Relaxed structures from a DFT study of interstitial Mg at the Frank partial of interstitial type in Si (Fd-3m)

They can include metastable forms and reference structures, such as a clean host or a free molecule. Learned potentials proposed many of the starting structures, and made any amorphous part.

The defect in the dipole's cell (MgSi624), relaxed in r2SCAN:
625
Lattice="20.0514 -20.3168 -0.0005 20.2121 20.3168 -0.0013 0 0 15.3992" pbc="T T T"
Si 25.356 -12.393 0.02
Si 18.636 -9.757 0.018
Si 14.104 -9.154 0.004
Si 20.886 -9.013 0.039
Si 14.129 -6.763 0.043
Si 25.561 6.778 0.041
Si 18.804 9.021 0.038
Si 25.589 9.17 0.002
Si 21.054 9.768 0.016
Si 14.343 12.404 0.02
Si 25.368 -10.049 0.058
Si 27.656 -9.521 0.102
Si 27.646 -7.138 0.114
Si 20.908 -6.662 0.078
Si 29.924 -6.588 0.14
Si 23.186 -5.978 0.097
Si 16.361 -5.893 0.067
Si 23.215 -3.602 0.134
Si 16.377 -3.513 0.118
Si 11.802 -2.806 0.12
Si 18.651 -2.735 0.128
Si 21.032 2.749 0.127
Si 27.882 2.823 0.118
Si 23.308 3.527 0.117
Si 16.451 3.608 0.14
Si 23.329 5.907 0.066
Si 16.497 5.984 0.099
Si 9.776 6.564 0.132
Si 18.776 6.67 0.078
Si 12.041 7.144 0.12
Si 12.039 9.526 0.103
Si 14.323 10.059 0.059
Si 29.889 -4.184 0.174
Si 25.493 -2.888 0.151
Si 18.705 -0.364 0.192
Si 20.978 0.378 0.19
Si 14.166 2.899 0.168
Si 9.758 4.167 0.177
Si 25.491 -0.469 0.266
Si 14.177 0.48 0.28
Si 11.918 -0.291 0.424
Si 27.744 0.301 0.4
Mg 30.984 -1.957 1.547
Si 8.308 -1.34 1.472
Si 31.382 1.356 1.506
Si 6.021 -1.138 1.597
Si 33.791 -1.088 1.642
Si 33.671 1.171 1.615
Si 19.753 -19.145 1.749
Si 35.883 -1.956 1.736
Si 5.959 1.124 1.655
Si 3.849 1.956 1.738
Si 37.818 1.985 1.732
Si 22.099 18.346 1.729
Si 19.953 19.16 1.746
Si 17.555 -15.99 1.837
Si 6.399 -4.774 1.839
Si 8.514 -3.637 1.84
Si 31.181 3.663 1.846
Si 33.298 4.793 1.839
Si 19.946 15.213 1.85
Si 22.142 16.004 1.832
Si 24.118 -16.061 1.869
Si 19.752 -15.203 1.854
Si 26.44 -13.251 1.945
Si 13.065 -13.196 1.869
Si 19.744 -12.872 1.898
Si 15.25 -12.224 1.889
Si 21.98 -12.149 1.919
Si 15.259 -9.865 1.926
Si 10.802 -9.568 1.892
Si 17.489 -9.015 1.947
Si 10.863 -7.193 1.887
Si 33.333 -4.726 1.891
Si 35.632 -4.25 1.861
Si 6.362 4.74 1.898
Si 28.83 7.208 1.888
Si 22.203 9.027 1.945
Si 28.893 9.583 1.891
Si 24.433 9.88 1.924
Si 17.715 12.153 1.917
Si 24.445 12.238 1.885
Si 19.95 12.881 1.895
Si 26.629 13.215 1.865
Si 13.253 13.26 1.944
Si 28.738 -10.439 2.032
Si 21.995 -9.815 1.961
Si 24.271 -9.196 1.986
Si 24.281 -6.837 2.02
Si 17.508 -6.653 1.988
Si 26.561 -6.237 2.044
Si 12.975 -6.02 1.971
Si 19.77 -5.882 2.007
Si 12.97 -3.586 2.035
Si 19.8 -3.519 2.049
Si 24.461 2.744 2.05
Si 19.882 3.53 2.049
Si 26.716 3.603 2.033
Si 19.918 5.894 2.006
Si 26.718 6.036 1.969
Si 13.109 6.21 2.048
Si 22.18 6.665 1.987
Si 15.389 6.83 2.021
Si 8.693 7.498 2.041
Si 15.413 9.193 1.985
Si 17.69 9.818 1.959
Si 10.955 10.438 2.034
Si 31.006 -7.502 2.053
Si 26.498 -3.84 2.088
Si 22.085 -2.789 2.067
Si 15.226 -2.728 2.05
Si 22.117 -0.414 2.121
Si 17.569 0.427 2.124
Si 17.595 2.802 2.067
Si 10.793 3.159 2.136
Si 13.071 3.804 2.083
Si 28.749 -3.227 2.2
Si 15.305 -0.334 2.178
Si 24.381 0.35 2.173
Si 28.746 -0.716 2.418
Si 10.881 0.722 2.424
Si 8.832 -0.069 3.334
Si 30.831 0.121 3.397
Si 5.046 -1.932 3.543
Si 32.597 -1.545 3.604
Si 2.892 -1.161 3.645
Si 36.819 1.177 3.65
Si 7.159 1.595 3.574
Si 34.669 1.954 3.554
Si 20.765 -18.341 3.679
Si 36.861 -1.136 3.663
Si 2.85 1.153 3.662
Si 18.944 18.353 3.677
Si 20.83 -15.999 3.775
Si 23.047 -15.262 3.797
Si 16.46 -15.221 3.768
Si 16.418 -12.898 3.81
Si 23.074 -12.948 3.842
Si 18.634 -12.097 3.827
Si 11.948 -10.224 3.818
Si 9.714 -6.541 3.802
Si 5.195 -4.222 3.754
Si 9.738 -4.152 3.788
Si 32.242 -3.854 3.813
Si 7.446 3.881 3.819
Si 29.955 4.17 3.796
Si 34.501 4.243 3.757
Si 29.981 6.56 3.805
Si 32.107 7.729 3.798
Si 27.746 10.241 3.816
Si 21.062 12.108 3.824
Si 27.799 12.604 3.795
Si 23.277 12.913 3.806
Si 16.622 12.956 3.839
Si 23.238 15.236 3.763
Si 16.65 15.269 3.792
Si 18.867 16.011 3.769
Si 25.355 -12.393 3.871
Si 25.367 -10.05 3.91
Si 18.637 -9.756 3.869
Si 14.104 -9.154 3.854
Si 20.887 -9.012 3.89
Si 14.129 -6.762 3.893
Si 20.909 -6.661 3.93
Si 16.361 -5.892 3.917
Si 23.329 5.906 3.916
Si 16.497 5.984 3.949
Si 18.776 6.67 3.928
Si 25.563 6.776 3.892
Si 18.805 9.021 3.888
Si 25.59 9.169 3.852
Si 21.054 9.767 3.866
Si 14.323 10.058 3.907
Si 14.342 12.402 3.869
Si 27.654 -9.521 3.953
Si 27.647 -7.138 3.973
Si 29.917 -6.566 3.988
Si 23.188 -5.976 3.952
Si 23.214 -3.599 3.996
Si 16.377 -3.513 3.968
Si 25.492 -2.884 4.039
Si 11.802 -2.806 3.969
Si 18.652 -2.735 3.979
Si 18.707 -0.364 4.041
Si 20.981 0.377 4.04
Si 21.033 2.749 3.977
Si 27.886 2.835 3.969
Si 14.166 2.899 4.018
Si 23.309 3.527 3.968
Si 16.451 3.608 3.989
Si 9.758 4.166 4.027
Si 9.776 6.563 3.982
Si 12.041 7.143 3.97
Si 12.039 9.524 3.956
Si 29.917 -4.166 4.056
Si 25.507 -0.463 4.127
Si 14.176 0.479 4.13
Si 11.918 -0.291 4.274
Si 27.768 0.323 4.299
Si 8.31 -1.34 5.321
Si 6.023 -1.138 5.445
Si 31.413 1.382 5.382
Si 5.959 1.124 5.504
Si 33.694 1.172 5.459
Si 19.755 -19.145 5.601
Si 35.866 -1.952 5.585
Si 33.77 -1.088 5.556
Si 3.849 1.955 5.588
Si 37.821 1.985 5.587
Si 22.1 18.346 5.579
Si 19.954 19.16 5.597
Si 24.118 -16.061 5.719
Si 17.556 -15.989 5.687
Si 19.753 -15.201 5.704
Si 13.067 -13.192 5.72
Si 19.746 -12.869 5.748
Si 15.252 -12.221 5.74
Si 10.802 -9.568 5.742
Si 10.863 -7.193 5.737
Si 6.399 -4.775 5.688
Si 33.327 -4.728 5.747
Si 35.626 -4.249 5.712
Si 8.515 -3.637 5.689
Si 31.179 3.677 5.706
Si 6.362 4.739 5.748
Si 33.299 4.799 5.693
Si 28.828 7.21 5.739
Si 28.892 9.584 5.74
Si 24.446 12.238 5.735
Si 19.949 12.881 5.744
Si 26.629 13.214 5.715
Si 19.945 15.212 5.699
Si 22.141 16.004 5.682
Si 26.44 -13.252 5.795
Si 21.983 -12.144 5.77
Si 15.26 -9.863 5.777
Si 22.002 -9.809 5.811
Si 24.279 -9.184 5.837
Si 17.49 -9.014 5.797
Si 17.509 -6.652 5.839
Si 12.975 -6.019 5.821
Si 26.718 6.037 5.821
Si 22.181 6.665 5.837
Si 22.204 9.027 5.795
Si 15.413 9.193 5.834
Si 17.689 9.818 5.809
Si 24.434 9.879 5.774
Si 17.714 12.153 5.767
Si 13.249 13.26 5.789
Si 28.737 -10.44 5.882
Si 30.999 -7.496 5.899
Si 24.298 -6.821 5.872
Si 26.579 -6.203 5.899
Si 19.77 -5.882 5.858
Si 26.609 -3.797 5.94
Si 12.97 -3.586 5.885
Si 19.798 -3.518 5.902
Si 22.082 -2.79 5.924
Si 15.226 -2.728 5.9
Si 24.461 2.743 5.899
Si 17.595 2.802 5.917
Si 19.882 3.53 5.898
Si 26.717 3.603 5.888
Si 13.071 3.804 5.933
Si 19.918 5.893 5.856
Si 13.109 6.21 5.898
Si 15.388 6.83 5.87
Si 8.692 7.497 5.891
Si 10.953 10.442 5.883
Si 28.884 -3.141 6.005
Si 22.117 -0.414 5.972
Si 15.305 -0.334 6.027
Si 24.383 0.35 6.028
Si 17.569 0.426 5.973
Si 10.793 3.159 5.986
Si 28.813 -0.707 6.285
Si 10.881 0.721 6.274
Si 8.832 -0.069 7.184
Si 30.855 0.086 7.21
Si 5.05 -1.932 7.392
Si 32.519 -1.586 7.429
Si 7.158 1.595 7.425
Si 34.666 1.955 7.411
Si 20.766 -18.341 7.53
Si 2.897 -1.161 7.492
Si 36.856 -1.14 7.513
Si 2.852 1.153 7.513
Si 36.816 1.174 7.5
Si 18.941 18.353 7.524
Si 20.83 -15.998 7.624
Si 23.047 -15.262 7.646
Si 16.46 -15.22 7.618
Si 5.195 -4.222 7.603
Si 9.738 -4.153 7.638
Si 29.945 4.176 7.65
Si 34.501 4.244 7.609
Si 32.105 7.73 7.648
Si 27.799 12.603 7.645
Si 23.238 15.235 7.612
Si 16.649 15.271 7.642
Si 18.867 16.011 7.618
Si 16.419 -12.898 7.66
Si 23.074 -12.948 7.691
Si 25.355 -12.393 7.72
Si 18.634 -12.096 7.677
Si 11.948 -10.224 7.669
Si 18.638 -9.755 7.719
Si 14.104 -9.153 7.704
Si 20.888 -9.01 7.739
Si 14.129 -6.762 7.743
Si 9.714 -6.541 7.652
Si 32.238 -3.872 7.667
Si 7.446 3.881 7.669
Si 29.977 6.561 7.656
Si 25.562 6.777 7.743
Si 18.804 9.02 7.737
Si 25.59 9.169 7.702
Si 21.054 9.767 7.716
Si 27.747 10.239 7.668
Si 21.062 12.108 7.673
Si 14.339 12.404 7.717
Si 23.277 12.913 7.655
Si 16.62 12.957 7.688
Si 25.368 -10.05 7.759
Si 27.653 -9.521 7.803
Si 27.648 -7.139 7.82
Si 20.912 -6.659 7.779
Si 29.912 -6.557 7.835
Si 23.191 -5.973 7.8
Si 16.361 -5.892 7.768
Si 23.231 -3.598 7.841
Si 16.376 -3.513 7.819
Si 11.802 -2.806 7.819
Si 18.651 -2.735 7.83
Si 21.033 2.749 7.827
Si 27.887 2.823 7.822
Si 23.31 3.527 7.818
Si 16.451 3.608 7.839
Si 23.33 5.906 7.766
Si 16.497 5.984 7.799
Si 9.776 6.563 7.831
Si 18.776 6.67 7.777
Si 12.04 7.144 7.82
Si 12.038 9.526 7.804
Si 14.322 10.059 7.756
Si 29.926 -4.16 7.886
Si 25.515 -2.887 7.872
Si 18.706 -0.364 7.891
Si 20.98 0.378 7.89
Si 14.166 2.899 7.867
Si 9.758 4.166 7.876
Si 25.508 -0.468 7.98
Si 14.176 0.479 7.979
Si 11.918 -0.291 8.124
Si 27.764 0.308 8.129
Si 8.308 -1.341 9.172
Si 31.384 1.36 9.192
Si 6.021 -1.138 9.296
Si 33.747 -1.108 9.337
Si 33.671 1.154 9.301
Si 35.853 -1.947 9.433
Si 5.958 1.124 9.355
Si 3.849 1.955 9.439
Si 37.819 1.985 9.436
Si 22.105 18.346 9.425
Si 19.961 19.16 9.439
Si 19.754 -19.145 9.45
Si 17.557 -15.989 9.536
Si 6.399 -4.775 9.538
Si 8.514 -3.637 9.539
Si 31.176 3.658 9.546
Si 33.292 4.793 9.54
Si 19.946 15.212 9.547
Si 22.142 16.003 9.53
Si 24.118 -16.061 9.568
Si 19.753 -15.201 9.554
Si 26.44 -13.252 9.644
Si 13.064 -13.196 9.569
Si 19.747 -12.869 9.598
Si 15.249 -12.224 9.589
Si 21.983 -12.144 9.619
Si 15.259 -9.865 9.626
Si 10.802 -9.567 9.593
Si 17.489 -9.015 9.647
Si 10.863 -7.193 9.587
Si 33.333 -4.734 9.588
Si 35.628 -4.246 9.562
Si 6.362 4.739 9.597
Si 28.829 7.208 9.592
Si 22.203 9.028 9.645
Si 28.894 9.583 9.593
Si 24.433 9.88 9.624
Si 17.714 12.153 9.614
Si 24.445 12.238 9.585
Si 19.949 12.881 9.593
Si 26.629 13.215 9.565
Si 13.251 13.258 9.641
Si 28.737 -10.44 9.73
Si 22.002 -9.809 9.661
Si 24.279 -9.184 9.686
Si 30.999 -7.493 9.742
Si 24.299 -6.821 9.721
Si 17.509 -6.653 9.688
Si 26.579 -6.203 9.746
Si 12.974 -6.019 9.671
Si 19.771 -5.882 9.707
Si 12.969 -3.586 9.735
Si 19.803 -3.519 9.749
Si 19.881 3.531 9.748
Si 26.717 3.602 9.737
Si 19.918 5.894 9.705
Si 26.718 6.035 9.671
Si 13.109 6.21 9.747
Si 22.18 6.665 9.687
Si 15.388 6.831 9.72
Si 8.692 7.497 9.741
Si 15.413 9.194 9.683
Si 17.689 9.818 9.658
Si 10.953 10.445 9.732
Si 26.612 -3.797 9.785
Si 28.889 -3.148 9.844
Si 22.089 -2.79 9.767
Si 15.224 -2.728 9.75
Si 22.116 -0.414 9.822
Si 17.567 0.427 9.822
Si 24.462 2.742 9.75
Si 17.594 2.803 9.767
Si 10.793 3.159 9.836
Si 13.071 3.804 9.783
Si 15.304 -0.334 9.877
Si 24.379 0.348 9.875
Si 28.805 -0.711 10.126
Si 10.881 0.722 10.123
Si 8.832 -0.069 11.034
Si 30.851 0.079 11.046
Si 5.046 -1.932 11.243
Si 32.524 -1.588 11.235
Si 34.653 1.953 11.243
Si 2.892 -1.161 11.344
Si 36.874 -1.139 11.343
Si 36.807 1.175 11.347
Si 7.159 1.595 11.274
Si 20.764 -18.342 11.38
Si 2.85 1.153 11.363
Si 18.955 18.352 11.367
Si 20.83 -15.999 11.474
Si 23.047 -15.262 11.496
Si 16.459 -15.221 11.467
Si 16.418 -12.899 11.509
Si 23.074 -12.949 11.541
Si 18.634 -12.096 11.527
Si 11.947 -10.226 11.518
Si 9.714 -6.54 11.502
Si 5.195 -4.222 11.453
Si 9.738 -4.152 11.488
Si 32.239 -3.87 11.502
Si 7.446 3.881 11.519
Si 29.952 4.163 11.496
Si 34.5 4.242 11.454
Si 29.98 6.553 11.507
Si 32.105 7.728 11.498
Si 27.746 10.241 11.517
Si 21.062 12.109 11.523
Si 27.799 12.605 11.495
Si 23.276 12.914 11.505
Si 16.623 12.956 11.537
Si 23.238 15.236 11.462
Si 16.655 15.269 11.485
Si 18.872 16.011 11.468
Si 25.354 -12.393 11.57
Si 25.368 -10.05 11.608
Si 18.638 -9.756 11.568
Si 14.103 -9.155 11.554
Si 20.888 -9.011 11.589
Si 14.128 -6.763 11.592
Si 20.912 -6.66 11.628
Si 23.191 -5.974 11.648
Si 16.36 -5.893 11.616
Si 23.329 5.906 11.616
Si 16.496 5.985 11.648
Si 18.776 6.67 11.627
Si 25.561 6.777 11.591
Si 18.804 9.021 11.587
Si 25.59 9.17 11.552
Si 21.054 9.768 11.566
Si 14.323 10.057 11.607
Si 14.342 12.401 11.564
Si 27.653 -9.522 11.651
Si 27.648 -7.14 11.665
Si 29.913 -6.559 11.682
Si 29.928 -4.162 11.731
Si 23.231 -3.599 11.689
Si 16.376 -3.514 11.667
Si 25.515 -2.888 11.715
Si 11.801 -2.806 11.669
Si 18.65 -2.736 11.676
Si 18.703 -0.364 11.739
Si 20.975 0.378 11.737
Si 21.032 2.749 11.677
Si 27.885 2.818 11.671
Si 14.166 2.899 11.717
Si 23.308 3.527 11.667
Si 16.451 3.609 11.689
Si 9.758 4.166 11.726
Si 9.776 6.563 11.681
Si 12.041 7.144 11.668
Si 12.039 9.525 11.651
Si 25.506 -0.468 11.827
Si 14.176 0.479 11.83
Si 11.918 -0.291 11.974
Si 27.764 0.305 11.973
Si 8.308 -1.341 13.021
Si 31.382 1.347 13.036
Si 6.021 -1.138 13.146
Si 33.813 -1.09 13.088
Si 33.671 1.168 13.149
Si 5.959 1.124 13.204
Si 19.748 -19.145 13.3
Si 35.897 -1.954 13.271
Si 3.85 1.955 13.288
Si 37.813 1.984 13.283
Si 22.1 18.347 13.279
Si 19.954 19.16 13.293
Si 24.118 -16.061 13.418
Si 17.556 -15.99 13.385
Si 19.752 -15.201 13.403
Si 13.065 -13.198 13.419
Si 19.746 -12.87 13.447
Si 15.249 -12.224 13.438
Si 10.802 -9.568 13.442
Si 10.863 -7.193 13.437
Si 6.398 -4.774 13.388
Si 33.346 -4.736 13.406
Si 35.641 -4.248 13.409
Si 8.514 -3.637 13.39
Si 31.179 3.65 13.4
Si 6.362 4.74 13.447
Si 33.294 4.791 13.389
Si 28.828 7.207 13.439
Si 28.893 9.583 13.441
Si 24.445 12.239 13.435
Si 19.95 12.881 13.444
Si 26.629 13.216 13.415
Si 19.947 15.213 13.398
Si 22.142 16.004 13.381
Si 26.441 -13.251 13.493
Si 21.982 -12.145 13.469
Si 15.259 -9.866 13.475
Si 22.001 -9.81 13.51
Si 24.278 -9.185 13.535
Si 17.488 -9.015 13.496
Si 17.508 -6.654 13.537
Si 12.974 -6.02 13.521
Si 26.716 6.035 13.52
Si 22.18 6.666 13.536
Si 22.203 9.028 13.494
Si 15.413 9.194 13.534
Si 17.69 9.818 13.509
Si 24.433 9.88 13.473
Si 17.715 12.153 13.465
Si 13.255 13.255 13.491
Si 28.738 -10.44 13.579
Si 31.004 -7.497 13.585
Si 24.297 -6.823 13.57
Si 26.579 -6.205 13.59
Si 19.769 -5.883 13.555
Si 26.606 -3.801 13.63
Si 12.97 -3.587 13.584
Si 19.798 -3.52 13.597
Si 22.081 -2.79 13.612
Si 15.225 -2.728 13.599
Si 24.459 2.741 13.598
Si 17.594 2.802 13.616
Si 19.881 3.531 13.598
Si 26.715 3.602 13.582
Si 13.071 3.804 13.633
Si 19.918 5.894 13.555
Si 13.109 6.21 13.597
Si 15.388 6.83 13.571
Si 8.693 7.498 13.59
Si 10.955 10.441 13.581
Si 28.882 -3.144 13.685
Si 22.108 -0.415 13.668
Si 15.305 -0.334 13.727
Si 24.368 0.347 13.717
Si 17.568 0.427 13.673
Si 10.793 3.159 13.686
Si 28.821 -0.715 13.969
Si 10.881 0.722 13.974
Si 8.832 -0.069 14.884
Si 30.884 0.055 14.912
Si 32.677 -1.572 15.024
Si 5.046 -1.931 15.093
Si 7.159 1.595 15.124
Si 34.649 1.948 15.101
Si 20.765 -18.342 15.227
Si 2.892 -1.16 15.194
Si 36.861 -1.136 15.206
Si 2.851 1.153 15.212
Si 36.805 1.177 15.199
Si 18.945 18.354 15.224
Si 20.829 -15.999 15.324
Si 23.047 -15.262 15.346
Si 16.46 -15.223 15.317
Si 5.194 -4.221 15.304
Si 9.738 -4.152 15.337
Si 32.254 -3.885 15.335
Si 29.949 4.166 15.344
Si 34.501 4.24 15.303
Si 32.106 7.728 15.346
Si 27.799 12.605 15.345
Si 23.238 15.236 15.313
Si 16.655 15.27 15.339
Si 18.871 16.012 15.319
Si 16.417 -12.9 15.359
Si 23.074 -12.948 15.39
Si 18.633 -12.098 15.376
Si 11.948 -10.226 15.367
Si 9.714 -6.54 15.352
Si 7.446 3.882 15.369
Si 29.98 6.556 15.354
Si 27.746 10.241 15.366
Si 21.062 12.109 15.373
Si 23.277 12.914 15.355
Si 16.623 12.956 15.387
